Relaxed structures from a DFT study of the Al vacancy at the antiphase boundary on (112) in RuAl (Pm-3m)

They can include metastable forms and reference structures, such as a clean host or a free molecule. Learned potentials proposed many of the starting structures, and made any amorphous part.

A guest at one site (Al79Ru80), relaxed in r2SCAN:
159
Lattice="8.4377 0 0 0 10.334 0 0 -1.3438 24.4593" pbc="T T T"
Al 2.111 1.101 0.577
Al 6.327 1.101 0.577
Ru 2.108 3.684 0.58
Ru 6.33 3.684 0.58
Al 2.11 6.268 0.577
Al 6.328 6.268 0.577
Ru 2.109 8.852 0.579
Ru 6.329 8.852 0.579
Ru 0 1.96 1.796
Ru 4.219 1.96 1.8
Al 0 4.542 1.801
Al 4.219 4.545 1.794
Ru 0 7.126 1.8
Ru 4.219 7.128 1.798
Al 0 9.71 1.797
Al 4.219 9.711 1.793
Ru 2.111 0.236 3.017
Ru 6.326 0.236 3.017
Al 2.107 2.819 3.019
Al 6.33 2.819 3.019
Ru 2.108 5.403 3.018
Ru 6.329 5.403 3.018
Al 2.109 7.987 3.018
Al 6.329 7.987 3.018
Al 0 1.099 4.229
Al 4.219 1.098 4.242
Ru 0 3.677 4.246
Ru 4.219 3.679 4.232
Al 0 6.264 4.239
Al 4.219 6.266 4.235
Ru 0 8.848 4.239
Ru 4.219 8.848 4.233
Ru 2.104 1.963 5.459
Ru 6.334 1.963 5.459
Al 2.11 4.546 5.456
Al 6.327 4.546 5.456
Ru 2.108 7.13 5.458
Ru 6.33 7.13 5.458
Al 2.112 9.714 5.456
Al 6.326 9.714 5.456
Ru 0 0.244 6.66
Ru 4.219 0.239 6.681
Al 0 2.805 6.724
Al 4.219 2.817 6.679
Ru 0 5.401 6.674
Ru 4.219 5.404 6.666
Al 0 7.985 6.689
Al 4.219 7.984 6.676
Al 2.1 1.086 7.906
Al 6.338 1.086 7.906
Ru 2.109 3.677 7.889
Ru 6.329 3.677 7.889
Al 2.106 6.247 7.904
Al 6.332 6.247 7.904
Ru 2.117 8.842 7.885
Ru 6.32 8.842 7.885
Al 0 9.707 9.046
Ru 4.219 1.951 9.137
Al 0 4.526 9.082
Al 4.219 4.541 9.061
Ru 0 7.107 9.145
Ru 4.219 7.114 9.125
Al 4.219 9.72 9.093
Ru 0 1.931 9.212
Al 2.118 2.725 10.253
Al 6.32 2.725 10.253
Al 2.114 7.883 10.255
Al 6.323 7.883 10.255
Ru 2.059 0.138 10.466
Ru 6.378 0.138 10.466
Ru 2.109 5.308 10.463
Ru 6.329 5.308 10.463
Al 4.219 1.059 11.483
Ru 4.219 3.664 11.549
Al 0 6.218 11.473
Al 4.219 6.237 11.453
Ru 4.219 8.833 11.546
Ru 0 8.919 11.513
Ru 0 3.544 11.593
Al 1.908 1.493 12.801
Al 6.53 1.493 12.801
Ru 2.107 4.054 12.846
Ru 6.33 4.054 12.846
Ru 2.098 9.263 12.803
Ru 6.339 9.263 12.803
Al 2.111 6.668 12.936
Al 6.326 6.668 12.936
Ru 4.219 2.402 13.866
Ru 0 7.598 13.915
Ru 4.219 7.596 13.933
Ru 0 2.506 14.038
Al 0 -0.148 14.118
Al 4.219 -0.15 14.118
Al 0 5.048 14.141
Al 4.219 5.004 14.142
Ru 2.102 0.647 15.215
Ru 6.335 0.647 15.215
Al 2.141 3.212 15.329
Al 6.296 3.212 15.329
Ru 2.114 5.805 15.266
Ru 6.324 5.805 15.266
Al 2.106 8.385 15.318
Al 6.332 8.385 15.318
Al 0 1.492 16.505
Al 4.219 1.499 16.466
Ru 0 4.083 16.521
Ru 4.219 4.075 16.517
Al 0 6.676 16.487
Al 4.219 6.673 16.491
Ru 0 9.242 16.497
Ru 4.219 9.245 16.496
Al 2.108 -0.228 17.693
Al 6.33 -0.228 17.693
Ru 2.113 2.343 17.725
Ru 6.324 2.343 17.725
Al 2.108 4.935 17.718
Al 6.329 4.935 17.718
Ru 2.109 7.515 17.725
Ru 6.328 7.515 17.725
Ru 0 0.622 18.942
Ru 4.219 0.623 18.929
Al 0 3.205 18.939
Al 4.219 3.205 18.943
Ru 0 5.792 18.941
Ru 4.219 5.792 18.94
Al 0 8.376 18.936
Al 4.219 8.376 18.935
Ru 2.109 -1.091 20.156
Ru 6.329 -1.091 20.156
Al 2.111 1.488 20.158
Al 6.327 1.488 20.158
Ru 2.109 4.073 20.161
Ru 6.329 4.073 20.161
Al 2.11 6.657 20.159
Al 6.328 6.657 20.159
Al 0 -0.233 21.38
Al 4.219 -0.232 21.372
Ru 0 2.351 21.378
Ru 4.219 2.35 21.379
Al 0 4.934 21.379
Al 4.219 4.935 21.378
Ru 0 7.518 21.377
Ru 4.219 7.519 21.377
Ru 2.111 0.627 22.597
Ru 6.327 0.627 22.597
Al 2.109 3.21 22.601
Al 6.328 3.21 22.601
Ru 2.109 5.795 22.596
Ru 6.328 5.795 22.596
Al 2.109 8.378 22.598
Al 6.329 8.378 22.598
Ru 0 -1.098 23.818
Ru 4.219 -1.097 23.813
Al 0 1.485 23.816
Al 4.219 1.487 23.821
Ru 0 4.068 23.818
Ru 4.219 4.07 23.815
Al 0 6.652 23.819
Al 4.219 6.653 23.818

A guest at one site (Al79Ru80), relaxed in r2SCAN:
159
Lattice="8.4377 0 0 0 10.334 0 0 -1.3438 24.4593" pbc="T T T"
Al 2.109 1.101 0.579
Al 6.328 1.101 0.577
Ru 2.109 3.684 0.581
Ru 6.328 3.684 0.582
Al 2.109 6.266 0.587
Al 6.328 6.269 0.577
Ru 2.109 8.852 0.58
Ru 6.328 8.853 0.582
Ru -0.001 1.962 1.799
Ru 4.219 1.962 1.799
Al 0.002 4.547 1.795
Al 4.217 4.547 1.795
Ru 0 7.129 1.799
Ru 4.219 7.129 1.799
Al 0.001 9.712 1.796
Al 4.218 9.712 1.796
Ru 2.109 0.238 3.022
Ru 6.328 0.238 3.017
Al 2.109 2.817 3.02
Al 6.328 2.82 3.024
Ru 2.109 5.398 3.033
Ru 6.328 5.402 3.014
Al 2.109 7.987 3.017
Al 6.328 7.988 3.021
Al 0 1.102 4.233
Al 4.218 1.102 4.233
Ru 0.007 3.682 4.235
Ru 4.212 3.682 4.235
Al 4.222 6.268 4.232
Al 8.435 6.268 4.232
Ru 0.003 8.851 4.237
Ru 4.216 8.851 4.237
Al 6.328 4.542 5.448
Ru 2.109 1.961 5.465
Ru 6.328 1.957 5.466
Al 2.109 4.525 5.505
Ru 2.109 7.122 5.454
Ru 6.328 7.124 5.456
Al 2.109 9.714 5.463
Al 6.328 9.708 5.452
Ru 4.227 0.249 6.667
Ru 8.429 0.249 6.667
Al 0.005 2.826 6.674
Al 4.213 2.826 6.674
Ru 4.22 5.409 6.66
Ru 8.437 5.409 6.66
Al 4.222 7.988 6.678
Al 8.435 7.988 6.678
Al 2.109 1.054 7.92
Al 6.328 1.105 7.938
Ru 6.328 3.681 7.877
Al 2.109 6.229 7.895
Al 6.328 6.256 7.897
Ru 2.109 8.827 7.881
Ru 6.328 8.857 7.885
Ru 2.109 3.622 7.987
Ru 0.044 1.992 9.14
Ru 4.174 1.992 9.14
Al 4.229 4.561 9.053
Al 8.427 4.561 9.053
Ru 0.001 7.12 9.133
Ru 4.218 7.12 9.133
Al 0.005 9.72 9.06
Al 4.214 9.72 9.06
Al 6.328 2.723 10.238
Al 2.109 7.885 10.261
Al 6.328 7.893 10.254
Ru 2.109 0.131 10.447
Ru 2.109 5.274 10.44
Ru 6.328 5.309 10.444
Ru 6.328 0.147 10.45
Al 0.006 1.046 11.435
Al 4.213 1.046 11.435
Ru 0.055 3.617 11.495
Ru 4.164 3.617 11.495
Al 0.004 6.208 11.457
Al 4.215 6.208 11.457
Ru 4.22 8.819 11.553
Ru 8.437 8.819 11.553
Ru 2.109 4.132 12.816
Ru 6.328 4.063 12.788
Ru 6.328 9.235 12.837
Ru 2.109 9.263 12.838
Al 6.328 1.496 12.919
Al 2.109 1.565 12.858
Al 2.109 6.705 12.947
Al 6.328 6.661 12.937
Ru 0.002 2.444 13.909
Ru 4.217 2.444 13.909
Ru 4.222 7.594 13.943
Ru 8.435 7.594 13.943
Al 4.221 -0.151 14.132
Al 8.435 -0.151 14.132
Al 4.227 5.012 14.128
Al 8.43 5.012 14.128
Ru 2.109 0.646 15.226
Ru 6.328 0.639 15.253
Al 2.109 3.215 15.32
Al 6.328 3.215 15.311
Ru 2.109 5.808 15.274
Ru 6.328 5.802 15.266
Al 2.109 8.384 15.335
Al 6.328 8.381 15.333
Al 0.003 1.503 16.48
Al 4.216 1.503 16.48
Ru 0 4.072 16.507
Ru 4.219 4.072 16.507
Al 0 6.668 16.492
Al 4.219 6.668 16.492
Ru 0 9.243 16.511
Ru 4.219 9.243 16.511
Al 2.109 -0.23 17.702
Al 6.328 -0.233 17.714
Ru 2.109 2.341 17.724
Ru 6.328 2.342 17.722
Al 2.109 4.929 17.718
Al 6.328 4.929 17.716
Ru 2.109 7.512 17.734
Ru 6.328 7.51 17.731
Ru 0.001 0.624 18.938
Ru 4.217 0.624 18.938
Al 0 3.205 18.939
Al 4.219 3.205 18.939
Ru 0 5.789 18.941
Ru 4.219 5.789 18.941
Al -0.001 8.374 18.941
Al 4.219 8.374 18.941
Ru 2.109 -1.093 20.159
Ru 6.328 -1.093 20.162
Al 2.109 1.488 20.161
Al 6.328 1.488 20.158
Ru 2.109 4.072 20.163
Ru 6.328 4.072 20.162
Al 2.109 6.654 20.165
Al 6.328 6.654 20.163
Al 0.001 -0.232 21.378
Al 4.218 -0.232 21.378
Ru -0.001 2.35 21.379
Ru 4.22 2.35 21.379
Al 0 4.935 21.379
Al 4.219 4.935 21.379
Ru 0 7.518 21.38
Ru 4.219 7.518 21.38
Ru 2.109 0.626 22.598
Ru 6.328 0.627 22.597
Al 2.109 3.208 22.602
Al 6.328 3.21 22.603
Ru 2.109 5.791 22.601
Ru 6.328 5.793 22.599
Al 2.109 8.376 22.6
Al 6.328 8.376 22.603
Ru 0.001 -1.098 23.816
Ru 4.218 -1.098 23.816
Al -0.001 1.486 23.819
Al 4.219 1.486 23.819
Ru 0.002 4.069 23.817
Ru 4.217 4.069 23.817
Al -0.001 6.653 23.82
Al 4.22 6.653 23.82

A guest at one site (Al79Ru80, net moment 1.5 μB), relaxed in r2SCAN:
159
Lattice="8.4377 0 0 0 10.334 0 0 -1.3438 24.4593" pbc="T T T"
Al 2.108 1.102 0.579
Al 6.329 1.102 0.579
Ru 2.111 3.686 0.58
Ru 6.327 3.686 0.58
Al 2.108 6.27 0.58
Al 6.33 6.27 0.58
Ru 2.109 8.853 0.583
Ru 6.328 8.853 0.583
Ru 0 1.968 1.803
Ru 4.219 1.968 1.796
Al 0 4.548 1.796
Al 4.219 4.55 1.801
Ru 0 7.129 1.811
Ru 4.219 7.131 1.798
Al 0 9.716 1.797
Al 4.219 9.716 1.802
Ru 2.106 0.245 3.019
Ru 6.331 0.245 3.019
Al 2.108 2.827 3.018
Al 6.329 2.827 3.018
Ru 2.103 5.411 3.021
Ru 6.335 5.411 3.021
Al 2.111 7.993 3.023
Al 6.327 7.993 3.023
Al 0 1.109 4.24
Al 4.219 1.097 4.224
Ru 0 3.693 4.242
Ru 4.219 3.68 4.241
Al 4.219 6.268 4.232
Ru 0 8.85 4.237
Ru 4.219 8.845 4.237
Al 0 6.26 4.277
Al 2.111 4.553 5.446
Al 6.326 4.553 5.446
Al 2.114 9.718 5.446
Al 6.324 9.718 5.446
Ru 2.125 1.973 5.457
Ru 6.312 1.973 5.457
Ru 2.106 7.126 5.463
Ru 6.331 7.126 5.463
Ru 0 0.234 6.665
Ru 4.219 0.27 6.663
Al 0 2.775 6.656
Al 4.219 2.863 6.71
Ru 4.219 5.42 6.663
Al 0 7.982 6.669
Al 4.219 8.007 6.676
Ru 0 5.346 6.795
Al 2.108 1.111 7.898
Al 6.33 1.111 7.898
Ru 2.032 3.734 7.892
Ru 6.406 3.734 7.892
Al 2.132 6.291 7.919
Al 6.305 6.291 7.919
Ru 2.106 8.875 7.875
Ru 6.332 8.875 7.875
Al 4.219 4.561 9.048
Ru 0 1.993 9.121
Ru 4.219 1.983 9.125
Ru 0 7.109 9.095
Ru 4.219 7.156 9.127
Al 0 9.723 9.066
Al 4.219 9.734 9.054
Al 2.094 7.915 10.245
Al 6.344 7.915 10.245
Al 2.105 2.756 10.253
Al 6.332 2.756 10.253
Ru 2.112 0.17 10.448
Ru 6.325 0.17 10.448
Ru 2.125 5.339 10.445
Ru 6.313 5.339 10.445
Al 0 1.097 11.44
Al 4.219 1.093 11.446
Al 0 6.244 11.411
Al 4.219 6.253 11.439
Ru 0 3.697 11.504
Ru 4.219 3.679 11.55
Ru 0 8.846 11.546
Ru 4.219 8.848 11.544
Ru 2.105 4.064 12.813
Ru 6.333 4.064 12.813
Ru 2.111 9.227 12.833
Ru 6.326 9.227 12.833
Al 2.113 1.483 12.929
Al 6.324 1.483 12.929
Al 2.106 6.649 12.92
Al 6.332 6.649 12.92
Ru 0 2.425 13.893
Ru 4.219 2.412 13.93
Ru 0 7.582 13.927
Ru 4.219 7.578 13.925
Al 0 -0.166 14.13
Al 4.219 -0.17 14.135
Al 0 5.002 14.125
Al 4.219 4.995 14.13
Ru 2.108 0.616 15.257
Ru 6.33 0.616 15.257
Al 2.108 3.194 15.32
Al 6.33 3.194 15.32
Ru 2.108 5.781 15.254
Ru 6.329 5.781 15.254
Al 2.11 8.358 15.327
Al 6.327 8.358 15.327
Al 0 1.487 16.484
Al 4.219 1.486 16.488
Ru 0 4.055 16.505
Ru 4.219 4.057 16.51
Al 0 6.651 16.486
Al 4.219 6.652 16.485
Ru 0 9.223 16.51
Ru 4.219 9.225 16.513
Al 2.108 -0.251 17.714
Al 6.33 -0.251 17.714
Ru 2.108 2.327 17.727
Ru 6.329 2.327 17.727
Al 2.108 4.916 17.712
Al 6.329 4.916 17.712
Ru 2.11 7.493 17.729
Ru 6.328 7.493 17.729
Ru 0 0.611 18.94
Ru 4.219 0.61 18.94
Al 0 3.194 18.94
Al 4.219 3.193 18.939
Ru 0 5.778 18.941
Ru 4.219 5.777 18.94
Al 0 8.36 18.942
Al 4.219 8.359 18.943
Ru 2.11 -1.104 20.162
Ru 6.328 -1.104 20.162
Al 2.109 1.478 20.161
Al 6.328 1.478 20.161
Ru 2.11 4.063 20.162
Ru 6.328 4.063 20.162
Al 2.11 6.645 20.163
Al 6.328 6.645 20.163
Al 0 -0.241 21.379
Al 4.219 -0.241 21.381
Ru 0 2.343 21.38
Ru 4.219 2.343 21.379
Al 0 4.926 21.378
Al 4.219 4.927 21.38
Ru 0 7.509 21.382
Ru 4.219 7.51 21.381
Ru 2.109 0.621 22.598
Ru 6.329 0.621 22.598
Al 2.11 3.204 22.601
Al 6.328 3.204 22.601
Ru 2.108 5.787 22.6
Ru 6.33 5.787 22.6
Al 2.11 8.371 22.603
Al 6.328 8.371 22.603
Ru 0 -1.101 23.818
Ru 4.219 -1.102 23.819
Al 0 1.483 23.821
Al 4.219 1.482 23.818
Ru 0 4.067 23.818
Ru 4.219 4.066 23.819
Al 0 6.649 23.827
Al 4.219 6.65 23.82

A guest at one site (Al79Ru80, net moment 5.5 μB), relaxed in r2SCAN:
159
Lattice="8.4377 0 0 0 10.334 0 0 -1.3438 24.4593" pbc="T T T"
Al 2.159 6.303 0.549
Al 6.278 6.303 0.549
Al 2.109 1.098 0.572
Al 6.328 1.098 0.572
Ru 2.01 3.724 0.634
Ru 6.428 3.724 0.634
Ru 2.098 8.849 0.587
Ru 6.34 8.849 0.587
Ru 4.219 1.975 1.771
Ru 0 2.096 1.795
Al 4.219 4.547 1.79
Ru 0 7.001 1.795
Ru 4.219 7.118 1.813
Al 0 9.715 1.79
Al 4.219 9.714 1.791
Ru 2.098 0.244 2.998
Ru 6.34 0.244 2.998
Al 2.163 2.789 3.036
Al 6.274 2.789 3.036
Ru 2.008 5.369 2.953
Ru 6.43 5.369 2.953
Al 2.11 7.996 3.012
Al 6.327 7.996 3.012
Ru 0 3.738 4.09
Al 0 1.111 4.226
Al 4.219 1.114 4.217
Ru 4.219 3.717 4.22
Al 4.219 6.261 4.198
Ru 0 8.86 4.207
Ru 4.219 8.856 4.22
Al 0 6.32 4.283
Ru 2.103 1.984 5.444
Ru 6.335 1.984 5.444
Al 2.11 4.559 5.446
Al 6.328 4.559 5.446
Ru 2.126 7.134 5.434
Ru 6.312 7.134 5.434
Al 2.111 9.729 5.436
Al 6.327 9.729 5.436
Ru 0 0.254 6.647
Ru 4.219 0.268 6.647
Al 0 2.838 6.635
Ru 4.219 5.43 6.646
Al 4.219 2.84 6.662
Ru 0 5.408 6.652
Al 0 7.994 6.654
Al 4.219 8.012 6.667
Al 2.109 1.094 7.89
Al 6.328 1.094 7.89
Ru 2.106 3.692 7.869
Ru 6.332 3.692 7.869
Al 2.11 6.262 7.89
Al 6.328 6.262 7.89
Ru 2.107 8.854 7.863
Ru 6.331 8.854 7.863
Al 4.219 4.558 9.05
Al 0 9.721 9.048
Al 4.219 9.724 9.044
Ru 0 1.967 9.114
Ru 4.219 1.97 9.121
Al 0 4.553 9.057
Ru 0 7.129 9.113
Ru 4.219 7.134 9.121
Al 2.108 2.748 10.246
Al 6.329 2.748 10.246
Al 2.108 7.915 10.243
Al 6.33 7.915 10.243
Ru 2.109 0.165 10.45
Ru 6.329 0.165 10.45
Ru 2.11 5.334 10.456
Ru 6.328 5.334 10.456
Al 0 1.098 11.442
Al 4.219 1.098 11.446
Al 0 6.267 11.445
Al 4.219 6.267 11.45
Ru 4.219 8.855 11.549
Ru 0 3.685 11.553
Ru 4.219 3.686 11.551
Ru 0 8.852 11.55
Ru 2.11 4.062 12.837
Ru 6.328 4.062 12.837
Ru 2.11 9.231 12.835
Ru 6.328 9.231 12.835
Al 2.108 1.483 12.939
Al 6.33 1.483 12.939
Al 2.108 6.651 12.939
Al 6.33 6.651 12.939
Ru 0 2.415 13.937
Ru 4.219 2.414 13.933
Ru 0 7.582 13.936
Ru 4.219 7.581 13.933
Al 0 -0.168 14.142
Al 4.219 -0.169 14.142
Al 0 5 14.14
Al 4.219 4.999 14.142
Ru 2.11 0.613 15.269
Ru 6.328 0.613 15.269
Al 2.11 3.191 15.335
Al 6.327 3.191 15.335
Ru 2.109 5.781 15.268
Ru 6.329 5.781 15.268
Al 2.11 8.359 15.335
Al 6.327 8.359 15.335
Al 0 1.483 16.499
Al 4.219 1.485 16.495
Ru 0 4.055 16.519
Ru 4.219 4.057 16.522
Al 0 6.65 16.501
Al 4.219 6.653 16.496
Ru 0 9.222 16.522
Ru 4.219 9.224 16.523
Al 2.107 -0.25 17.726
Al 6.33 -0.25 17.726
Ru 2.111 2.327 17.738
Ru 6.327 2.327 17.738
Al 2.108 4.918 17.723
Al 6.33 4.918 17.723
Ru 2.109 7.495 17.739
Ru 6.329 7.495 17.739
Ru 4.219 0.611 18.948
Al 0 3.195 18.946
Ru 4.219 5.777 18.948
Ru 0 0.614 18.955
Al 4.219 3.194 18.954
Ru 0 5.778 18.957
Al 0 8.363 18.953
Al 4.219 8.36 18.957
Ru 2.108 -1.098 20.174
Ru 6.33 -1.098 20.174
Al 2.11 1.482 20.172
Al 6.328 1.482 20.172
Ru 2.106 4.068 20.168
Ru 6.332 4.068 20.168
Al 2.11 6.65 20.171
Al 6.328 6.65 20.171
Al 0 -0.235 21.397
Al 4.219 -0.248 21.385
Ru 4.219 2.338 21.391
Ru 0 2.356 21.385
Al 0 4.921 21.416
Al 4.219 4.921 21.388
Ru 0 7.512 21.389
Ru 4.219 7.501 21.391
Ru 2.124 0.627 22.61
Ru 6.314 0.627 22.61
Al 2.108 3.203 22.6
Al 6.33 3.203 22.6
Ru 2.104 5.779 22.6
Ru 6.334 5.779 22.6
Al 2.109 8.368 22.611
Al 6.328 8.368 22.611
Ru 0 -1.105 23.833
Ru 4.219 -1.103 23.821
Al 0 1.443 23.763
Al 4.219 1.494 23.844
Ru 4.219 4.039 23.821
Al 0 6.647 23.819
Al 4.219 6.642 23.828
Ru 0 4.022 23.939

A guest at one site (Al79Ru80, net moment 5.1 μB), relaxed in r2SCAN:
159
Lattice="8.4377 0 0 0 10.334 0 0 -1.3438 24.4593" pbc="T T T"
Al 6.328 1.101 0.574
Ru 2.109 3.553 0.578
Ru 6.328 3.673 0.597
Al 2.109 6.268 0.574
Al 6.328 6.268 0.574
Ru 6.328 8.864 0.554
Ru 2.109 8.983 0.577
Ru 0.099 1.925 1.737
Ru 4.12 1.925 1.737
Al 0 4.552 1.792
Al 4.219 4.552 1.792
Ru 0.012 7.134 1.781
Ru 4.207 7.134 1.781
Al 4.271 9.68 1.814
Al 8.386 9.68 1.814
Ru 2.109 0.287 2.881
Ru 6.328 0.268 3.004
Al 6.328 2.812 2.983
Ru 2.109 5.412 2.992
Ru 6.328 5.409 3.004
Al 2.109 7.994 3.01
Al 6.328 7.998 3
Al 2.109 2.865 3.067
Al 0.001 1.108 4.226
Al 4.218 1.108 4.226
Ru 4.234 3.682 4.215
Ru 8.422 3.682 4.215
Al -0.001 6.277 4.216
Al 4.22 6.277 4.216
Ru 0.005 8.864 4.224
Ru 4.214 8.864 4.224
Ru 2.109 1.959 5.443
Ru 6.328 1.979 5.435
Al 2.109 4.552 5.429
Al 6.328 4.568 5.442
Ru 2.109 7.139 5.438
Ru 6.328 7.151 5.435
Al 2.109 9.73 5.406
Al 6.328 9.731 5.438
Ru 0.003 5.419 6.647
Ru 4.216 5.419 6.647
Ru 0.004 0.255 6.653
Ru 4.214 0.255 6.653
Al 0 2.832 6.664
Al 4.219 2.832 6.664
Al 4.22 7.997 6.663
Al 8.437 7.997 6.663
Al 2.109 1.096 7.898
Al 6.328 1.098 7.89
Ru 2.109 3.69 7.863
Ru 6.328 3.692 7.869
Al 2.109 6.263 7.889
Al 6.328 6.265 7.884
Ru 2.109 8.861 7.859
Ru 6.328 8.862 7.869
Ru -0.001 1.97 9.122
Ru 4.22 1.97 9.122
Al 0.001 4.559 9.051
Al 4.218 4.559 9.051
Ru 0 7.135 9.118
Ru 4.219 7.135 9.118
Al 0.001 9.725 9.054
Al 4.218 9.725 9.054
Al 2.109 2.753 10.246
Al 6.328 2.752 10.248
Al 2.109 7.92 10.241
Al 6.328 7.918 10.246
Ru 2.109 0.169 10.457
Ru 6.328 0.169 10.454
Ru 2.109 5.336 10.454
Ru 6.328 5.337 10.453
Al 4.22 1.102 11.45
Al 8.437 1.102 11.45
Al -0.001 6.269 11.448
Al 4.219 6.269 11.448
Ru 0 3.69 11.553
Ru 4.219 3.69 11.553
Ru 0.001 8.855 11.552
Ru 4.218 8.855 11.552
Ru 2.109 4.062 12.837
Ru 6.328 4.061 12.836
Ru 2.109 9.228 12.839
Ru 6.328 9.229 12.837
Al 2.109 1.482 12.939
Al 6.328 1.482 12.942
Al 2.109 6.648 12.941
Al 6.328 6.648 12.942
Ru 0.001 2.414 13.935
Ru 4.218 2.414 13.935
Ru 0 7.581 13.935
Ru 4.219 7.581 13.935
Al -0.001 -0.169 14.142
Al 4.219 -0.169 14.142
Al -0.001 4.999 14.143
Al 4.22 4.999 14.143
Ru 2.109 0.613 15.268
Ru 6.328 0.613 15.271
Al 2.109 3.19 15.341
Al 6.328 3.191 15.337
Ru 2.109 5.779 15.27
Ru 6.328 5.78 15.272
Al 2.109 8.356 15.339
Al 6.328 8.358 15.335
Al 0 1.486 16.496
Al 4.218 1.486 16.496
Ru 0 4.057 16.523
Ru 4.219 4.057 16.523
Al 0.001 6.652 16.499
Al 4.218 6.652 16.499
Ru 4.22 9.223 16.521
Ru 8.436 9.223 16.521
Al 2.109 -0.251 17.721
Al 6.328 -0.25 17.728
Ru 2.109 2.324 17.747
Ru 6.328 2.326 17.738
Al 2.109 4.917 17.728
Al 6.328 4.916 17.732
Ru 2.109 7.496 17.744
Ru 6.328 7.495 17.738
Ru 0.004 0.614 18.948
Ru 4.215 0.614 18.948
Al 0 3.198 18.952
Al 4.219 3.198 18.952
Ru 0.002 5.782 18.954
Ru 4.217 5.782 18.954
Al 0 8.363 18.952
Al 4.219 8.363 18.952
Ru 2.109 -1.092 20.169
Ru 6.328 -1.109 20.175
Al 2.109 1.471 20.203
Al 6.328 1.472 20.173
Ru 2.109 4.064 20.174
Ru 6.328 4.053 20.175
Al 2.109 6.65 20.181
Al 6.328 6.636 20.169
Al 0.001 -0.242 21.379
Al 4.218 -0.242 21.379
Ru 0.005 2.334 21.383
Ru 4.214 2.334 21.383
Al 0 4.924 21.39
Al 4.219 4.924 21.39
Ru 4.233 7.516 21.392
Ru 8.423 7.516 21.392
Al 2.109 8.33 22.547
Ru 6.328 0.593 22.605
Al 2.109 3.2 22.603
Al 6.328 3.197 22.611
Ru 2.109 5.783 22.617
Ru 6.328 5.786 22.604
Al 6.328 8.383 22.627
Ru 2.109 0.575 22.723
Al 4.269 1.516 23.793
Al 8.388 1.516 23.793
Ru 0.011 4.062 23.827
Ru 4.208 4.062 23.827
Al 0 6.645 23.815
Al 4.219 6.645 23.815
Ru 0.099 -1.062 23.871
Ru 4.12 -1.062 23.871
